Relaxed point defects in MoMg3N4 (Pmn21)

Each is one defect in a periodic cell, named by the atoms that it adds and removes. Nearby atoms may have rearranged, and its site needn't be the most stable one. Unless it was free, the lattice is the bulk crystal's, which may come from another functional.

One interstitial Mg atom (Mg25Mo8N32, charge +1, atomic moments summing to 0.8 μB), loosely relaxed in r2SCAN:
65
Lattice="6.727 5.8161 -5.2268 6.727 -5.8161 -5.2268 -6.727 5.8161 -5.2268" pbc="T T T"
N 6.729 4.827 -13.816
Mg 5.029 3.909 -13.095
Mg 8.425 3.865 -13.123
N 3.366 7.053 -11.291
N 3.366 1.114 -11.155
N 6.86 0.72 -11.087
N 1.664 3.909 -10.964
N 5.067 3.908 -10.964
N 8.245 3.916 -11.028
N 1.528 9.79 -11.027
Mg 1.458 1.816 -10.663
Mg 5.274 1.816 -10.663
Mg 3.366 5.163 -10.748
Mg 8.439 1.91 -10.546
Mo 0.037 4.803 -10.473
Mo 6.694 4.803 -10.473
Mg 1.64 7.799 -10.513
Mo -0.028 10.617 -10.431
Mg 3.366 2.993 -9.606
N 6.73 -0.989 -8.589
N 0.007 4.798 -8.643
N 6.725 4.798 -8.643
N -1.791 1.91 -8.463
N 1.867 1.95 -8.527
N 4.865 1.949 -8.528
N 8.523 1.91 -8.463
N 3.366 4.931 -8.521
N 3.366 -0.868 -8.428
N 1.839 7.658 -8.431
N 10.093 -0.742 -8.316
N -1.791 7.694 -8.331
Mg 5.033 -1.952 -7.896
Mg 8.43 -1.908 -7.869
Mg 0.057 0.983 -7.91
Mg 6.675 0.983 -7.911
Mo 10.093 1.085 -7.896
Mg -1.687 3.908 -7.897
Mg 8.418 3.909 -7.897
Mg 0.041 6.727 -7.949
Mo 3.366 6.738 -7.893
Mo 3.366 0.871 -7.782
Mg 1.624 3.902 -7.784
Mg 5.107 3.902 -7.784
Mo -3.361 6.828 -7.796
N 3.366 6.737 -6.055
N 6.6 -5.097 -5.86
N 3.366 0.979 -5.936
N 5.214 -1.9 -5.802
N -0.009 0.777 -5.785
N 6.742 0.777 -5.786
N -1.524 3.974 -5.801
N 1.573 3.882 -5.718
N 5.158 3.882 -5.719
Mg 5.021 -3.906 -5.319
Mg 3.366 -0.971 -5.256
Mg -1.635 1.983 -5.286
Mg -3.361 4.899 -5.294
Mg 1.68 1.879 -5.218
Mg 5.052 1.879 -5.217
Mo 0.032 4.802 -5.204
Mg 3.366 4.843 -5.208
N -1.833 1.841 -3.204
N 3.366 -0.769 -3.118
N 1.796 1.878 -3.104
Mg -0.035 0.91 -2.723

One interstitial Mo atom (Mg24Mo9N32, charge +6), loosely relaxed in r2SCAN:
65
Lattice="6.727 5.8161 -5.2268 6.727 -5.8161 -5.2268 -6.727 5.8161 -5.2268" pbc="T T T"
N 6.728 4.73 -13.793
Mg 5.032 3.793 -13.069
Mg 8.425 3.793 -13.071
Mo 3.421 6.826 -13.037
Mg 1.758 1.963 -11.35
N 3.4 6.847 -11.234
N 6.73 0.77 -11.064
N 1.525 3.967 -11.137
N 5.186 3.905 -10.988
N 8.271 3.905 -10.989
N 1.512 9.874 -10.964
Mg 5.068 1.899 -10.492
Mg 8.393 1.899 -10.494
Mg 3.382 4.847 -10.533
Mg 1.676 7.816 -10.543
Mo 0.002 10.724 -10.362
Mo 6.728 4.686 -10.315
Mo 0 2.425 -9.189
N 0.001 4.387 -8.759
N 6.728 -0.847 -8.554
N 6.728 4.65 -8.492
N 3.33 4.977 -8.458
N -1.767 7.654 -8.489
N 1.767 7.655 -8.492
N 4.813 1.88 -8.374
N 8.645 1.882 -8.374
N 3.281 -0.725 -8.342
N 10.176 -0.725 -8.342
N -1.495 1.909 -8.264
N 1.499 1.907 -8.267
Mg 5.013 -1.836 -8.078
Mg 8.444 -1.835 -8.077
Mg 6.729 1.082 -7.906
Mo -3.268 6.747 -7.913
Mo 3.266 6.746 -7.919
Mg 0.001 6.791 -7.925
Mo 3.31 1.01 -7.807
Mg 4.982 3.903 -7.831
Mg 8.475 3.905 -7.83
Mg -1.764 4.021 -7.644
Mg 1.767 4.021 -7.642
Mg 0.006 0.517 -7.376
Mg 4.974 -3.849 -6.124
N -3.25 6.763 -6.086
N 3.256 6.763 -6.091
N 3.328 1.031 -6.005
N 5.207 -1.846 -5.91
N 6.726 0.861 -5.797
N 5.218 4.059 -5.737
N -1.58 3.953 -5.611
N 1.582 3.954 -5.61
N 6.729 -4.68 -5.471
Mo 6.731 -0.924 -5.453
N 0.001 0.751 -5.398
Mg 3.347 -0.968 -5.306
Mg 5.052 2.001 -5.314
Mg -1.685 1.952 -5.155
Mg 1.687 1.954 -5.153
Mg -3.392 4.933 -5.211
Mo -0.001 4.874 -5.154
Mg 3.395 4.935 -5.211
N 3.401 -0.836 -3.23
Mg 0.001 0.895 -3.1
N -1.836 1.884 -3.044
N 1.837 1.885 -3.044

One interstitial Mo atom (Mg24Mo9N32, charge +5, atomic moments summing to 0.8 μB), loosely relaxed in r2SCAN:
65
Lattice="6.727 5.8161 -5.2268 6.727 -5.8161 -5.2268 -6.727 5.8161 -5.2268" pbc="T T T"
N 6.728 4.745 -13.79
Mg 5.04 3.8 -13.071
Mg 8.416 3.8 -13.071
Mo 3.427 6.831 -13.028
Mg 1.757 1.979 -11.344
N 1.547 3.985 -11.163
N 3.393 6.848 -11.218
N 6.729 0.771 -11.073
N 5.185 3.908 -10.987
N 8.271 3.908 -10.987
N 1.511 9.871 -10.964
Mg 5.07 1.901 -10.481
Mg 8.387 1.901 -10.481
Mg 3.377 4.854 -10.535
Mg 1.669 7.805 -10.539
Mo 0.001 10.728 -10.363
Mo 6.728 4.695 -10.321
Mo 0.001 2.412 -9.197
N 0.001 4.407 -8.726
N 6.728 -0.854 -8.572
N 6.728 4.661 -8.497
N 3.336 4.983 -8.452
N -1.761 7.653 -8.484
N 1.765 7.652 -8.483
N 3.27 -0.722 -8.351
N 4.829 1.879 -8.364
N 8.629 1.879 -8.364
N 10.185 -0.722 -8.35
N -1.545 1.898 -8.251
N 1.547 1.897 -8.25
Mg 5.005 -1.822 -8.076
Mg 8.452 -1.822 -8.075
Mg 0.002 6.727 -7.953
Mg 6.729 1.059 -7.878
Mo 3.272 6.753 -7.916
Mo 3.303 1.015 -7.802
Mg 4.988 3.896 -7.834
Mg 8.469 3.896 -7.834
Mg -1.777 3.99 -7.657
Mg 1.78 3.99 -7.656
Mg 0.003 0.567 -7.392
Mg 4.973 -3.836 -6.118
N -3.252 6.771 -6.088
N 3.255 6.771 -6.087
N 3.337 1.032 -5.992
N 5.182 -1.83 -5.937
N 6.728 0.831 -5.765
N 5.218 4.055 -5.737
N -1.585 3.956 -5.62
N 1.588 3.956 -5.619
N 6.728 -4.698 -5.492
Mo 6.729 -0.968 -5.429
N 0.002 0.757 -5.398
Mg 3.352 -0.962 -5.309
Mg 5.06 1.989 -5.313
Mg -1.691 1.955 -5.164
Mg 1.694 1.955 -5.163
Mg -3.397 4.938 -5.213
Mo 0.001 4.875 -5.169
Mg 3.4 4.938 -5.212
N 3.393 -0.834 -3.227
Mg 0.002 0.902 -3.097
N -1.836 1.893 -3.05
N 1.84 1.892 -3.049
Mo 3.46 0.936 -2.69

N in place of one Mg atom (Mg23Mo8N33, charge +1), loosely relaxed in r2SCAN:
64
Lattice="6.727 5.8161 -5.2268 6.727 -5.8161 -5.2268 -6.727 5.8161 -5.2268" pbc="T T T"
N 6.724 5.097 -13.493
Mg 4.939 3.873 -13.089
Mg 8.513 3.873 -13.09
N 3.344 1.022 -11.283
N 10.111 1.023 -11.284
N 3.355 6.815 -11.207
N 1.546 3.934 -11.052
N 6.726 0.773 -11.042
N 5.166 3.857 -11
N 8.286 3.858 -11.002
N 1.485 9.843 -10.907
Mg 5.051 1.848 -10.466
Mg 8.402 1.848 -10.468
Mg 1.699 1.956 -10.469
Mo 6.726 4.664 -10.503
Mg 3.324 4.876 -10.495
Mg 1.654 7.742 -10.511
Mo -0.002 10.773 -10.357
N 6.726 -1.023 -8.652
N 6.726 4.876 -8.699
N -0.001 4.799 -8.636
N -2.074 1.98 -8.459
N 2.076 1.981 -8.463
N 3.376 -0.791 -8.429
N 10.076 -0.789 -8.429
N 5.016 1.9 -8.363
N 8.434 1.9 -8.365
N 3.38 5.037 -8.401
N -1.813 7.71 -8.429
N 1.811 7.71 -8.427
Mg 5.035 -1.942 -7.93
Mg 8.417 -1.94 -7.929
Mg 6.725 0.893 -7.863
Mg -1.698 3.903 -7.906
Mg 1.696 3.902 -7.906
Mg 5.038 3.905 -7.879
Mg 8.414 3.905 -7.88
Mg -0.001 6.749 -7.92
Mo 3.382 6.821 -7.894
Mo 3.438 1.005 -7.842
Mo 10.013 1.009 -7.843
N -0.004 0.509 -7.664
N -0.005 0.586 -6.319
N 3.368 1 -5.979
N 6.726 -5.001 -5.791
N 5.179 -1.882 -5.825
N 6.726 0.786 -5.767
N -1.559 3.942 -5.822
N 1.558 3.943 -5.822
N 5.239 4.027 -5.683
Mg -1.689 1.946 -5.395
Mg 1.693 1.95 -5.385
Mg 3.4 -0.94 -5.269
Mg 5.072 1.925 -5.287
Mo -0.001 4.815 -5.26
Mg -3.344 4.912 -5.283
Mg 3.342 4.914 -5.283
Mg 5.027 -3.86 -5.239
Mo 6.727 -1.001 -5.247
N -1.777 1.858 -3.276
N 1.775 1.859 -3.272
N 3.344 -0.779 -3.175
Mg -0.001 0.994 -2.662
Mo 3.345 1.005 -2.666

N in place of one Mg atom (Mg23Mo8N33, charge +3), loosely relaxed in r2SCAN:
64
Lattice="6.727 5.8161 -5.2268 6.727 -5.8161 -5.2268 -6.727 5.8161 -5.2268" pbc="T T T"
N 6.714 4.845 -13.908
Mg 5.059 3.933 -13.068
Mg 8.362 3.891 -13.12
N 3.313 1.036 -11.383
N 3.332 6.806 -11.257
N 10.077 0.993 -11.238
N 1.504 3.928 -11.079
N 8.269 3.918 -11.05
N 6.768 0.628 -10.997
N 5.142 3.862 -10.989
N 1.593 9.772 -11.008
Mg 1.618 1.941 -10.558
Mg 5.052 1.888 -10.533
Mg 8.404 1.929 -10.492
Mo 6.706 4.802 -10.469
Mg 3.362 4.865 -10.526
Mg 1.668 7.744 -10.509
N 6.67 -1.034 -8.642
N 0.033 4.758 -8.587
N 6.758 4.818 -8.609
N 1.8 1.869 -8.489
N 10.105 -0.796 -8.433
N -1.831 1.886 -8.416
N 4.828 1.863 -8.358
N 8.508 1.864 -8.405
N 3.349 5.03 -8.409
N -1.74 7.657 -8.401
N 1.796 7.697 -8.406
N 3.322 -0.672 -8.218
Mg 8.438 -1.816 -7.896
Mg -0.05 0.925 -7.863
Mg 6.717 0.944 -7.88
Mo 10.076 0.995 -7.859
Mg -1.696 3.872 -7.93
Mg 1.75 3.857 -7.941
Mg 5.044 3.933 -7.941
Mg 8.413 3.877 -7.879
Mg 0.063 6.698 -7.898
Mo 3.339 6.813 -7.853
Mg 4.977 -1.928 -7.832
Mo 3.263 1.109 -7.781
N 6.741 -4.994 -5.902
N 5.229 3.945 -5.852
N 5.13 -1.834 -5.754
N -0.125 0.686 -5.818
N 6.696 0.777 -5.781
N -1.563 3.95 -5.772
N 3.037 1.473 -5.74
N 1.735 3.473 -5.688
Mg 5.057 -3.887 -5.293
Mg 3.277 -0.963 -5.307
Mg -1.701 1.88 -5.287
Mg 3.52 4.918 -5.271
Mo 6.759 4.86 -5.287
Mo 6.706 -1.001 -5.217
Mg 5.168 2.013 -5.249
Mo -0.004 4.702 -5.207
Mg -3.397 4.922 -5.249
N 2.211 2.34 -5.084
N 1.989 2.129 -3.761
N 3.391 -0.748 -3.229
N -1.86 1.92 -3.199
Mg -0.116 0.922 -2.781
Mo 3.434 0.997 -2.747

N in place of one Mg atom (Mg23Mo8N33, charge -1), loosely relaxed in r2SCAN:
64
Lattice="6.727 5.8161 -5.2268 6.727 -5.8161 -5.2268 -6.727 5.8161 -5.2268" pbc="T T T"
N 6.692 4.728 -13.942
Mg 5.055 3.902 -13.086
Mg 8.403 3.969 -13.123
Mo 3.366 6.673 -13.025
N 3.382 1.004 -11.242
N 10.082 1.004 -11.21
N 3.353 6.809 -11.185
N 6.74 0.781 -11.018
N 1.546 3.937 -11.029
N 5.156 3.949 -11.002
N 8.291 3.96 -11.024
N 1.581 9.734 -11.027
Mg 1.645 1.884 -10.486
Mg 5.07 1.936 -10.489
Mg 8.405 1.953 -10.477
Mg 3.367 4.847 -10.466
Mg 1.668 7.766 -10.483
Mo 6.73 4.803 -10.373
N -1.908 2.033 -8.666
N 6.739 -1.02 -8.632
N 0.035 4.843 -8.623
N 2.028 1.978 -8.471
N 6.745 4.652 -8.54
N 10.055 -0.854 -8.426
N 3.356 -0.783 -8.441
N 5 1.842 -8.41
N 8.578 1.84 -8.396
N 3.367 5.045 -8.386
N -1.787 7.695 -8.399
N 1.812 7.718 -8.39
Mg 8.4 -1.973 -7.883
Mg 5.006 -1.866 -7.921
Mg 6.766 0.94 -7.897
Mo 3.406 1.012 -7.854
N -1.305 1.27 -7.873
Mg 5.015 3.836 -7.882
Mg 8.466 3.834 -7.869
Mg 1.704 3.885 -7.895
Mg -1.657 4.043 -7.893
Mg 0.02 6.79 -7.89
Mo -3.342 6.814 -7.849
Mo 3.346 6.82 -7.826
N 3.375 1.028 -5.991
N 6.746 -5.043 -5.893
N 5.186 -1.815 -5.832
N 6.753 0.799 -5.787
N -1.55 3.918 -5.822
N 1.545 3.943 -5.807
N 5.145 3.923 -5.818
Mg 5.134 -3.853 -5.619
Mg 3.352 -0.91 -5.302
N -0.002 0.786 -5.32
Mg 1.677 1.919 -5.309
Mg 5.063 1.936 -5.277
Mo 6.722 4.805 -5.272
Mg -3.376 4.873 -5.285
Mg 3.368 4.852 -5.318
Mo 6.744 -0.972 -5.245
Mg -1.667 1.92 -5.212
Mo 0.005 4.82 -5.243
N 3.371 -0.793 -3.192
N 1.857 1.883 -3.183
N -1.824 1.913 -3.089
Mg 0.035 0.867 -2.839

N in place of one Mg atom (Mg23Mo8N33, charge -3), loosely relaxed in r2SCAN:
64
Lattice="6.727 5.8161 -5.2268 6.727 -5.8161 -5.2268 -6.727 5.8161 -5.2268" pbc="T T T"
N 6.775 4.664 -13.974
Mg 8.432 3.915 -13.085
Mg 5.091 3.975 -13.095
Mo 3.426 6.778 -12.994
N 3.372 1.041 -11.206
N 3.305 6.773 -11.111
N 1.598 9.74 -11.075
N 6.764 0.794 -11.019
N 1.551 3.919 -11.015
N 5.194 3.945 -10.997
N 8.349 3.918 -10.975
Mg 1.621 1.882 -10.458
Mg 5.092 1.934 -10.49
Mg 3.371 4.837 -10.495
Mg 1.665 7.76 -10.507
Mg 8.469 1.903 -10.411
Mo 6.773 4.784 -10.365
N 6.759 -1.017 -8.62
N -0.02 4.797 -8.616
N 6.757 4.665 -8.523
N 3.363 -0.81 -8.431
N 10.115 -0.815 -8.411
N 4.995 1.826 -8.406
N 2.035 1.956 -8.444
N 3.361 4.985 -8.421
N -1.773 7.733 -8.37
N 1.797 7.704 -8.42
N 8.484 1.802 -8.341
Mg 5.031 -1.936 -7.991
Mg 8.456 -1.912 -7.881
Mg 5.016 3.829 -7.887
Mg 8.508 3.801 -7.909
Mg 1.681 3.873 -7.895
Mg 0.018 6.762 -7.898
Mo 3.356 6.79 -7.925
Mg 6.749 0.912 -7.849
Mo 3.412 0.981 -7.843
Mg -1.683 3.872 -7.844
Mo -3.34 6.859 -7.823
N -1.499 1.65 -7.734
N 3.337 6.773 -6.096
N 3.401 0.994 -5.975
N 6.74 -5.038 -5.884
N 5.219 -1.836 -5.904
N 1.556 3.93 -5.808
N 5.148 3.91 -5.824
N 6.723 0.791 -5.744
N -1.557 3.989 -5.746
Mg 5.076 -3.901 -5.491
Mg -1.618 1.883 -5.512
N 0.071 0.746 -5.369
Mg 1.709 1.919 -5.303
Mo 6.743 4.791 -5.291
Mg -3.388 4.894 -5.282
Mg 3.382 4.873 -5.279
Mg 3.418 -0.956 -5.247
Mo 6.733 -0.997 -5.244
Mg 5.064 1.941 -5.24
Mo 0.017 4.835 -5.23
N 4.381 -3.536 -3.632
N -1.809 1.868 -3.2
N 1.853 1.92 -3.18
N 3.384 -0.722 -3.144
Mg 0.028 0.888 -2.823

N in place of one Mg atom (Mg23Mo8N33, charge +2, atomic moments summing to 0.7 μB), loosely relaxed in r2SCAN:
64
Lattice="6.727 5.8161 -5.2268 6.727 -5.8161 -5.2268 -6.727 5.8161 -5.2268" pbc="T T T"
N 6.723 4.854 -13.908
Mg 5.065 3.922 -13.082
Mg 8.371 3.895 -13.118
N 3.316 1.042 -11.374
N 3.329 6.809 -11.25
N 10.084 0.988 -11.239
N 1.504 3.932 -11.09
N 6.785 0.619 -11.002
N 5.135 3.851 -10.997
N 8.262 3.911 -11.047
N 1.592 9.777 -11.016
Mg 1.627 1.949 -10.553
Mg 5.058 1.873 -10.513
Mg 8.404 1.919 -10.497
Mo 6.693 4.791 -10.468
Mg 3.357 4.86 -10.527
Mg 1.659 7.75 -10.511
N 6.678 -1.047 -8.631
N 0.033 4.76 -8.596
N 6.75 4.812 -8.611
N 1.795 1.885 -8.484
N 10.116 -0.789 -8.422
N -1.829 1.892 -8.415
N 4.841 1.864 -8.356
N 8.511 1.863 -8.405
N 3.343 5.024 -8.407
N -1.728 7.661 -8.41
N 1.806 7.699 -8.407
N 3.32 -0.677 -8.224
Mg 8.452 -1.851 -7.918
Mg -0.043 0.933 -7.857
Mg 6.71 0.939 -7.884
Mo 10.079 0.995 -7.855
Mg -1.704 3.887 -7.924
Mg 1.737 3.861 -7.891
Mg 5.043 3.923 -7.931
Mg 8.425 3.886 -7.894
Mg 0.064 6.7 -7.897
Mo 3.351 6.808 -7.854
Mg 4.975 -1.927 -7.84
Mo 3.253 1.113 -7.765
N 6.75 -4.988 -5.913
N 5.126 -1.829 -5.759
N -0.142 0.674 -5.818
N 6.691 0.784 -5.78
N 3.052 1.465 -5.779
N -1.57 3.947 -5.768
N 5.225 3.959 -5.841
N 1.721 3.52 -5.649
Mg 5.06 -3.886 -5.299
Mg 3.262 -0.919 -5.318
Mg -1.701 1.89 -5.29
Mg 5.126 2.009 -5.269
Mg 3.48 4.894 -5.269
Mo 6.759 4.87 -5.29
Mo 6.706 -0.997 -5.225
Mo 0.013 4.682 -5.202
Mg -3.391 4.927 -5.244
N 2.177 2.313 -5.081
N 1.98 2.075 -3.716
N 3.386 -0.743 -3.238
N -1.846 1.909 -3.198
Mg -0.048 0.948 -2.826
Mo 3.432 1.017 -2.745

N in place of one Mg atom (Mg23Mo8N33, charge +4, atomic moments summing to 0.6 μB), loosely relaxed in r2SCAN:
64
Lattice="6.727 5.8161 -5.2268 6.727 -5.8161 -5.2268 -6.727 5.8161 -5.2268" pbc="T T T"
N 6.72 4.835 -13.885
Mg 5.062 3.906 -13.113
Mg 8.376 3.88 -13.14
N 3.307 1.041 -11.385
N 3.358 6.811 -11.25
N 10.081 0.985 -11.236
N 1.513 3.925 -11.079
N 6.769 0.649 -11.001
N 5.168 3.871 -10.997
N 8.26 3.927 -11.038
N 1.593 9.768 -10.995
Mg 1.621 1.945 -10.56
Mg 5.043 1.861 -10.538
Mg 8.414 1.903 -10.493
Mo 6.709 4.743 -10.46
Mg 3.338 4.874 -10.513
Mg 1.669 7.737 -10.507
N 6.675 -1.027 -8.649
N 0.037 4.757 -8.588
N 6.764 4.816 -8.632
N 1.803 1.871 -8.489
N 10.115 -0.8 -8.42
N -1.841 1.893 -8.429
N 4.832 1.87 -8.369
N 8.514 1.869 -8.404
N 3.364 5.027 -8.408
N -1.743 7.648 -8.404
N 1.803 7.692 -8.402
N 3.322 -0.673 -8.201
Mg -0.048 0.952 -7.959
Mg 8.435 -1.817 -7.897
Mg 6.719 0.944 -7.88
Mo 10.08 0.996 -7.859
Mg -1.695 3.882 -7.935
Mg 1.754 3.863 -7.942
Mg 5.039 3.926 -7.911
Mg 8.435 3.877 -7.856
Mg 0.066 6.693 -7.903
Mg 4.988 -1.918 -7.828
Mo 3.268 1.112 -7.784
Mo 3.344 6.81 -7.85
N 6.742 -5.008 -5.877
N -0.208 0.703 -5.881
N 5.138 -1.835 -5.754
N 6.704 0.774 -5.785
N 5.232 3.935 -5.835
N -1.566 3.978 -5.776
N 3.017 1.461 -5.745
N 1.717 3.462 -5.691
Mg 5.053 -3.881 -5.305
Mg 3.305 -0.96 -5.302
Mg -1.749 1.959 -5.251
Mg 5.167 1.995 -5.252
Mo 6.761 4.847 -5.266
Mg 3.525 4.916 -5.262
Mo 6.715 -1.001 -5.217
Mo -0.002 4.721 -5.21
Mg -3.402 4.932 -5.244
N 2.195 2.334 -5.087
N 1.975 2.12 -3.763
N 3.381 -0.747 -3.23
N -1.847 1.923 -3.181
Mg -0.125 0.924 -2.729
Mo 3.428 0.998 -2.747

N in place of one Mg atom (Mg23Mo8N33, charge -2, atomic moments summing to 0.7 μB), loosely relaxed in r2SCAN:
64
Lattice="6.727 5.8161 -5.2268 6.727 -5.8161 -5.2268 -6.727 5.8161 -5.2268" pbc="T T T"
N 6.734 4.716 -13.955
Mg 5.09 3.917 -13.088
Mg 8.41 3.945 -13.106
Mo 3.372 6.729 -13.034
N 10.077 0.985 -11.279
N 3.373 1.019 -11.233
N 3.295 6.765 -11.145
N 6.759 0.802 -11.013
N 1.543 3.912 -11.023
N 5.174 3.939 -11
N 8.324 3.936 -10.999
N 1.585 9.727 -11.043
Mg 1.63 1.875 -10.471
Mg 5.076 1.929 -10.489
Mg 8.439 1.931 -10.475
Mg 3.361 4.838 -10.487
Mg 1.668 7.752 -10.482
Mo 6.751 4.783 -10.369
N -2.066 2.057 -8.836
N 6.776 -1.001 -8.608
N -0.006 4.806 -8.626
N 2.027 1.965 -8.454
N 6.743 4.646 -8.53
N 3.355 -0.796 -8.43
N 10.113 -0.835 -8.399
N 5.002 1.83 -8.406
N 8.557 1.84 -8.369
N 3.358 5.01 -8.404
N -1.778 7.7 -8.385
N 1.799 7.714 -8.399
Mg 5.028 -1.899 -7.987
Mg 8.44 -1.958 -7.878
Mg 6.765 0.935 -7.863
Mg 5.005 3.83 -7.881
Mg 8.476 3.842 -7.872
Mg 1.684 3.878 -7.894
Mg 0.02 6.759 -7.894
Mo 3.352 6.805 -7.888
Mo 3.408 0.994 -7.848
Mg -1.655 3.917 -7.842
Mo -3.335 6.815 -7.843
N -1.519 1.755 -7.614
N 3.39 1.008 -5.984
N 5.201 -1.824 -5.893
N 6.737 0.794 -5.765
N 1.551 3.937 -5.803
N 5.143 3.915 -5.815
N -1.556 3.995 -5.729
Mg 5.124 -3.882 -5.592
Mg -1.655 1.892 -5.414
Mo 6.733 -0.993 -5.253
Mg 3.39 -0.935 -5.28
N 0.038 0.753 -5.34
Mg 1.691 1.917 -5.318
Mg 5.065 1.935 -5.259
Mo 6.731 4.8 -5.281
Mg -3.395 4.889 -5.274
Mg 3.378 4.871 -5.3
Mo 0.02 4.843 -5.22
N 3.397 -0.793 -3.16
N -1.817 1.888 -3.165
N 1.866 1.885 -3.194
Mg 0.031 0.872 -2.852
N 0.032 0.765 -0.691

N in place of one Mo atom (Mg24Mo7N33, charge +1, atomic moments summing to 1.4 μB), loosely relaxed in r2SCAN:
64
Lattice="6.727 5.8161 -5.2268 6.727 -5.8161 -5.2268 -6.727 5.8161 -5.2268" pbc="T T T"
N 6.715 4.8 -13.845
Mg 5.013 3.885 -13.12
Mg 8.423 3.887 -13.118
N 3.362 0.947 -11.237
N 10.113 1.084 -11.198
N 3.369 6.834 -11.23
N 6.719 0.784 -11.058
N 1.916 3.75 -10.956
N 5.222 3.921 -11.026
N 8.3 3.939 -11.016
N 1.522 9.679 -10.995
Mg 1.65 1.79 -10.499
Mg 5.043 1.911 -10.511
Mg 8.369 1.93 -10.48
Mg 3.499 4.938 -10.472
Mg 1.648 7.643 -10.471
Mo 6.744 4.823 -10.448
N -0.156 4.907 -9.026
N 6.789 -1.051 -8.654
N 6.725 4.8 -8.609
N 3.382 -0.801 -8.378
N 10.089 -0.77 -8.433
N 1.786 1.845 -8.419
N 8.478 1.838 -8.36
N -1.832 1.89 -8.424
N 4.916 1.856 -8.391
N 3.397 5.085 -8.368
N -1.822 7.682 -8.404
N 1.807 7.686 -8.401
Mg 1.672 3.921 -8.183
Mg 5.1 -1.847 -7.862
Mg 6.691 0.841 -7.894
Mg -0.034 0.926 -7.878
Mg -1.738 3.886 -7.937
Mg 5.032 3.877 -7.88
Mg 8.404 3.864 -7.869
Mg -0.009 6.798 -7.917
Mg 8.458 -1.941 -7.833
Mo 3.348 0.988 -7.843
Mo 10.072 0.993 -7.847
Mo 3.383 6.862 -7.812
N 3.322 1.024 -6.007
N 1.513 3.977 -5.979
N -1.539 3.952 -5.857
N 6.701 -5.071 -5.808
N -0.018 0.791 -5.776
N 5.153 3.903 -5.785
N 5.375 -1.564 -5.66
N 6.552 0.456 -5.655
Mg 5.125 -3.849 -5.252
Mg 3.299 -0.877 -5.258
Mg -1.664 1.96 -5.264
Mg 1.631 1.977 -5.323
Mg -3.366 4.823 -5.276
Mo 0.013 4.821 -5.281
Mg 3.337 4.898 -5.345
Mg 4.97 1.928 -5.246
Mo 6.707 4.785 -5.226
N 6.192 -0.687 -5.052
N 3.335 -0.803 -3.186
N 1.819 1.875 -3.204
N -1.798 1.958 -3.137
Mg 0.002 0.941 -2.689
Mo 3.35 0.977 -2.618

N in place of one Mo atom (Mg24Mo7N33, charge -3), loosely relaxed in r2SCAN:
64
Lattice="6.727 5.8161 -5.2268 6.727 -5.8161 -5.2268 -6.727 5.8161 -5.2268" pbc="T T T"
N 6.729 4.797 -13.835
Mg 5.006 3.905 -13.101
Mg 8.451 3.905 -13.101
Mo 3.394 6.833 -13.069
N 3.405 6.886 -11.218
N 6.729 0.823 -10.97
N 5.246 3.935 -11.04
N 8.207 3.934 -11.041
N 1.579 9.715 -10.992
N 2.006 3.694 -10.868
Mg 1.706 1.8 -10.578
Mg 3.486 4.912 -10.592
Mg 5.01 1.925 -10.511
Mg 8.45 1.926 -10.512
Mo 0.001 10.577 -10.452
Mo 6.727 4.828 -10.43
N -0.001 5.411 -10.394
Mg 1.705 7.725 -10.416
N 0 5.229 -9.054
Mg -1.651 3.931 -8.869
Mg 1.652 3.932 -8.853
N 6.728 4.767 -8.571
N 6.731 -1.022 -8.496
N 3.396 5.053 -8.469
N 3.373 -0.77 -8.359
N 10.084 -0.771 -8.36
N -1.776 1.836 -8.432
N 1.78 1.836 -8.43
N 4.904 1.888 -8.404
N 8.554 1.888 -8.404
N -1.838 7.736 -8.346
N 1.842 7.735 -8.345
Mg 0.002 0.943 -7.863
Mg 4.992 3.884 -7.87
Mg 8.466 3.885 -7.871
Mg 6.731 0.909 -7.813
Mo 3.337 1.017 -7.842
Mo 3.382 6.786 -7.832
Mg 0.002 6.856 -7.83
Mg 5.065 -1.925 -7.593
Mg 8.391 -1.924 -7.591
N 3.326 1.071 -5.99
N -3.333 6.665 -6.009
N 3.335 6.661 -6.009
N 6.729 -5.127 -5.814
N 0.001 0.803 -5.76
N 5.152 3.897 -5.766
N -1.502 3.945 -5.72
N 1.501 3.944 -5.732
N 4.709 -2.131 -5.648
N 6.732 0.88 -5.649
Mg 5.023 -4.021 -5.354
Mg 3.238 -0.903 -5.368
Mg 5.028 1.907 -5.19
Mg -1.633 1.978 -5.247
Mg 1.635 1.979 -5.248
Mg -3.295 4.792 -5.24
Mo 0.001 4.826 -5.152
Mg 3.295 4.788 -5.242
N 3.335 -0.762 -3.244
N -1.783 1.859 -3.136
N 1.789 1.862 -3.136
Mg 0.003 0.915 -2.677
Mo 3.351 0.97 -2.606
